Relaxed structures: Fm-3m BaSe(100) on Fm-3m Na2Se(110)

6 cells of BaSe(100) on 4 of Na2Se(110), with [001] along [001]; the film is strained by +1.9% and −3.9% in the plane and +0.6% along its normal. The learned potential PET-MAD placed the film on the substrate, for up to three pairs of terminations. DFT then relaxed up to 6 Å on each side of the interface, with the rest of the substrate held and the rest of the film rigid, and the same atoms of each slab alone.

The interface (36 Ba, 64 Na and 68 Se atoms), relaxed in r2SCAN+rVV10:
168
Lattice="0 6.7356 0 -19.0511 0 0 0 0 50.4" pbc="T T F"
Na -19.047 1.824 7.121
Na -14.284 1.824 7.121
Na -9.521 1.824 7.121
Na -4.758 1.824 7.121
Se -16.665 3.365 7.129
Se -11.902 3.365 7.129
Se -7.139 3.365 7.129
Se -2.377 3.365 7.129
Na -19.046 4.904 7.128
Na -14.284 4.904 7.128
Na -9.521 4.904 7.128
Na -4.758 4.904 7.128
Se -14.289 0.001 9.368
Se -9.527 0.001 9.368
Se -4.764 0.001 9.368
Se -0.001 0.001 9.368
Na -16.67 1.697 9.457
Na -11.907 1.697 9.457
Na -7.144 1.697 9.457
Na -2.382 1.697 9.457
Na -16.672 5.037 9.453
Na -11.909 5.037 9.453
Na -7.146 5.037 9.453
Na -2.384 5.037 9.453
Na -14.288 1.684 11.819
Na -9.525 1.684 11.819
Na -4.763 1.684 11.819
Na 0 1.684 11.819
Se -16.67 3.368 11.819
Se -11.907 3.368 11.819
Se -7.144 3.368 11.819
Se -2.381 3.368 11.819
Na -14.288 5.052 11.819
Na -9.525 5.052 11.819
Na -4.763 5.052 11.819
Na 0 5.052 11.819
Se -14.288 0 14.2
Se -9.525 0 14.2
Se -4.763 0 14.2
Se 0 0 14.2
Na -16.67 1.684 14.2
Na -11.907 1.684 14.2
Na -7.144 1.684 14.2
Na -2.381 1.684 14.2
Na -16.67 5.052 14.2
Na -11.907 5.052 14.2
Na -7.144 5.052 14.2
Na -2.381 5.052 14.2
Na -14.288 1.684 16.581
Na -9.525 1.684 16.581
Na -4.763 1.684 16.581
Na 0 1.684 16.581
Se -16.67 3.368 16.581
Se -11.907 3.368 16.581
Se -7.144 3.368 16.581
Se -2.381 3.368 16.581
Na -14.288 5.052 16.581
Na -9.525 5.052 16.581
Na -4.763 5.052 16.581
Na 0 5.052 16.581
Se -14.288 0 18.963
Se -9.525 0 18.963
Se -4.763 0 18.963
Se 0 0 18.963
Na -16.67 1.684 18.963
Na -11.907 1.684 18.963
Na -7.144 1.684 18.963
Na -2.381 1.684 18.963
Na -16.67 5.052 18.963
Na -11.907 5.052 18.963
Na -7.144 5.052 18.963
Na -2.381 5.052 18.963
Na -18.946 1.562 21.338
Na -4.893 1.58 21.342
Na -14.292 1.829 21.322
Na -9.536 1.855 21.308
Na -4.765 4.909 21.323
Na -0.012 4.881 21.308
Na -14.424 5.157 21.343
Na -9.415 5.171 21.337
Se -2.394 3.205 21.368
Se -16.678 3.355 21.398
Se -7.151 3.381 21.398
Se -11.919 3.532 21.366
Na -2.388 0.9 22.986
Na -11.915 5.856 22.956
Se -9.534 0.384 23.637
Se -0.005 6.356 23.634
Se -14.317 0.34 23.656
Se -4.796 6.401 23.654
Na -17.077 1.611 23.849
Na -6.782 1.658 23.872
Na -16.305 5.081 23.873
Na -7.554 5.128 23.853
Na -11.942 2.037 23.971
Na -2.418 4.71 23.97
Se -18.282 1.871 26.734
Se -5.7 1.884 26.749
Se -8.756 4.887 26.737
Ba -2.473 1.546 26.78
Ba -15.103 1.581 26.809
Ba -8.876 1.591 26.792
Se -15.227 4.875 26.753
Ba -18.401 5.168 26.79
Ba -11.998 5.221 26.766
Ba -5.578 5.18 26.807
Se -11.989 1.931 26.862
Se -2.463 4.834 26.865
Se -2.475 1.626 30.01
Ba -18.339 1.739 30.043
Ba -8.816 5.026 30.043
Se -12.001 5.142 30.004
Se -15.167 1.639 30.075
Se -8.831 1.641 30.073
Ba -5.662 1.742 30.052
Ba -11.998 1.755 30.102
Ba -15.186 5.023 30.051
Ba -2.472 5.013 30.105
Se -18.357 5.123 30.072
Se -5.642 5.127 30.075
Se -18.35 1.699 33.378
Ba -15.175 1.699 33.378
Se -12 1.699 33.378
Ba -8.825 1.699 33.378
Se -5.65 1.699 33.378
Ba -2.474 1.699 33.378
Ba -18.35 5.067 33.378
Se -15.175 5.067 33.378
Ba -12 5.067 33.378
Se -8.825 5.067 33.378
Ba -5.65 5.067 33.378
Se -2.474 5.067 33.378
Ba -18.35 1.699 36.704
Se -15.175 1.699 36.704
Ba -12 1.699 36.704
Se -8.825 1.699 36.704
Ba -5.65 1.699 36.704
Se -2.474 1.699 36.704
Se -18.35 5.067 36.704
Ba -15.175 5.067 36.704
Se -12 5.067 36.704
Ba -8.825 5.067 36.704
Se -5.65 5.067 36.704
Ba -2.474 5.067 36.704
Se -18.347 1.7 40.028
Ba -15.174 1.704 40.032
Se -11.996 1.7 40.028
Ba -8.824 1.704 40.032
Se -5.646 1.7 40.028
Ba -2.473 1.704 40.032
Ba -18.349 5.072 40.032
Se -15.172 5.068 40.028
Ba -11.999 5.072 40.032
Se -8.821 5.068 40.028
Ba -5.648 5.072 40.032
Se -2.471 5.068 40.028
Ba -18.348 1.701 43.28
Se -15.171 1.701 43.3
Ba -11.998 1.701 43.28
Se -8.821 1.701 43.3
Ba -5.647 1.701 43.28
Se -2.47 1.701 43.3
Se -18.346 5.069 43.3
Ba -15.173 5.069 43.28
Se -11.996 5.069 43.3
Ba -8.822 5.069 43.28
Se -5.645 5.069 43.3
Ba -2.472 5.069 43.28

The strained slab of Fm-3m BaSe(100) alone (36 Ba and 36 Se atoms), relaxed in r2SCAN+rVV10:
72
Lattice="0 6.7356 0 -19.0511 0 0 0 0 30.24" pbc="T T F"
Se -18.361 1.701 6.862
Ba -15.188 1.7 6.883
Se -12.011 1.701 6.862
Ba -8.838 1.7 6.883
Se -5.661 1.701 6.862
Ba -2.487 1.7 6.883
Ba -18.363 5.068 6.883
Se -15.186 5.069 6.862
Ba -12.013 5.068 6.883
Se -8.836 5.069 6.862
Ba -5.662 5.068 6.883
Se -2.486 5.069 6.862
Ba -18.365 1.7 10.128
Se -15.188 1.7 10.132
Ba -12.015 1.7 10.128
Se -8.838 1.7 10.132
Ba -5.664 1.7 10.128
Se -2.488 1.7 10.132
Se -18.364 5.068 10.132
Ba -15.19 5.068 10.128
Se -12.013 5.068 10.132
Ba -8.839 5.068 10.128
Se -5.663 5.068 10.132
Ba -2.489 5.068 10.128
Se -18.365 1.698 13.457
Ba -15.19 1.698 13.457
Se -12.015 1.698 13.457
Ba -8.84 1.698 13.457
Se -5.664 1.698 13.457
Ba -2.489 1.698 13.457
Ba -18.365 5.066 13.457
Se -15.19 5.066 13.457
Ba -12.015 5.066 13.457
Se -8.84 5.066 13.457
Ba -5.664 5.066 13.457
Se -2.489 5.066 13.457
Ba -18.365 1.698 16.782
Se -15.19 1.698 16.782
Ba -12.015 1.698 16.782
Se -8.84 1.698 16.782
Ba -5.664 1.698 16.782
Se -2.489 1.698 16.782
Se -18.365 5.066 16.782
Ba -15.19 5.066 16.782
Se -12.015 5.066 16.782
Ba -8.84 5.066 16.782
Se -5.664 5.066 16.782
Ba -2.489 5.066 16.782
Se -18.361 1.699 20.107
Ba -15.189 1.704 20.11
Se -12.011 1.699 20.107
Ba -8.838 1.704 20.11
Se -5.661 1.699 20.107
Ba -2.488 1.704 20.11
Ba -18.364 5.071 20.11
Se -15.186 5.067 20.107
Ba -12.014 5.071 20.11
Se -8.836 5.067 20.107
Ba -5.663 5.071 20.11
Se -2.486 5.067 20.107
Ba -18.363 1.701 23.358
Se -15.186 1.7 23.378
Ba -12.012 1.701 23.358
Se -8.835 1.7 23.378
Ba -5.662 1.701 23.358
Se -2.485 1.7 23.378
Se -18.361 5.068 23.378
Ba -15.188 5.068 23.358
Se -12.011 5.068 23.378
Ba -8.837 5.068 23.358
Se -5.66 5.068 23.378
Ba -2.487 5.068 23.358
